Relaxed point defects in Si3N4 (P31c)

Each is one defect in a periodic cell, named by the atoms that it adds and removes. Nearby atoms may have rearranged, and its site needn't be the most stable one. Unless it was free, the lattice is the bulk crystal's, which may come from another functional.

One interstitial Na atom (N48NaSi36), relaxed in r2SCAN with the lattice free:
85
Lattice="3.8866 -6.7317 -5.6171 -7.7731 0 -5.6171 3.8866 6.7317 -5.6171" pbc="T T T"
N -0.009 0.016 -15.198
N -1.155 -2.614 -12.509
N 2.87 0.345 -12.49
N -1.691 2.332 -12.503
Si 0.314 -1.694 -12.395
N 0 0.01 -12.388
Si -1.629 0.595 -12.392
Si 1.303 1.133 -12.405
Si -2.295 -2.88 -11.231
Si 3.658 -0.592 -11.237
Si -1.373 3.466 -11.225
Na 3.887 2.258 -11.099
N -2.684 -4.565 -11.012
N 1.263 -2.103 -11.012
N -2.457 0.002 -11.004
N 5.286 0.013 -11.009
N 1.243 2.168 -11.009
N -2.647 4.624 -11.004
N 2.724 -4.101 -9.699
N -1.684 -2.301 -9.699
N -4.918 -0.298 -9.7
N 2.861 -0.285 -9.706
N -1.158 2.643 -9.7
N 2.197 4.418 -9.706
Si -3.581 -5.016 -9.589
Si 1.321 -1.101 -9.589
Si -1.624 -0.563 -9.583
Si 6.137 -0.568 -9.585
N 0.006 0.021 -9.581
Si 0.314 1.723 -9.585
Si -2.574 5.628 -9.583
N 0 -4.474 -8.716
N -3.886 2.258 -8.741
N 3.887 2.258 -8.743
Si -0.22 -6.171 -8.43
Si 1.58 -3.815 -8.43
Si -1.36 -3.435 -8.43
Si -4.107 0.567 -8.424
Si 3.665 0.551 -8.406
Si -2.312 2.912 -8.424
Si 5.476 2.919 -8.406
Si -5.24 3.295 -8.424
Si 2.519 3.304 -8.406
N -2.641 -4.592 -8.204
N 1.218 -2.127 -8.204
N -2.464 0.032 -8.2
N 5.309 0.037 -8.198
N 1.252 2.137 -8.198
N -2.67 4.603 -8.2
N 2.165 -4.398 -6.873
N -1.148 -2.637 -6.873
N -4.919 0.328 -6.892
N 2.853 0.32 -6.886
N -1.699 2.329 -6.892
N 2.725 4.122 -6.886
Si 2.267 -6.149 -6.788
Si 0.317 -1.673 -6.788
N -0.003 0.017 -6.77
Si -1.636 0.596 -6.778
Si -6.451 1.14 -6.778
Si 1.318 1.135 -6.774
Si 4.198 5.045 -6.774
N -3.914 -2.22 -5.935
N 3.909 -2.211 -5.935
N 0.006 4.474 -5.935
Si 2.583 -3.247 -5.62
Si -2.353 -2.85 -5.62
Si -4.119 -0.527 -5.614
Si 3.676 -0.523 -5.607
Si -1.359 3.449 -5.614
Si 1.584 3.831 -5.607
N 1.244 -2.139 -5.392
N -2.465 -0.021 -5.395
N 1.218 2.148 -5.387
N 2.715 -4.09 -4.089
N -4.926 -0.287 -4.082
N 2.189 4.429 -4.083
Si 1.323 -1.112 -3.968
Si -1.626 -0.572 -3.972
N 0.003 0.005 -3.964
Si 0.312 1.709 -3.966
N 1.212 -2.131 -2.581
N -2.463 0.03 -2.586
N 1.248 2.139 -2.583
N 0.004 0.016 -1.153
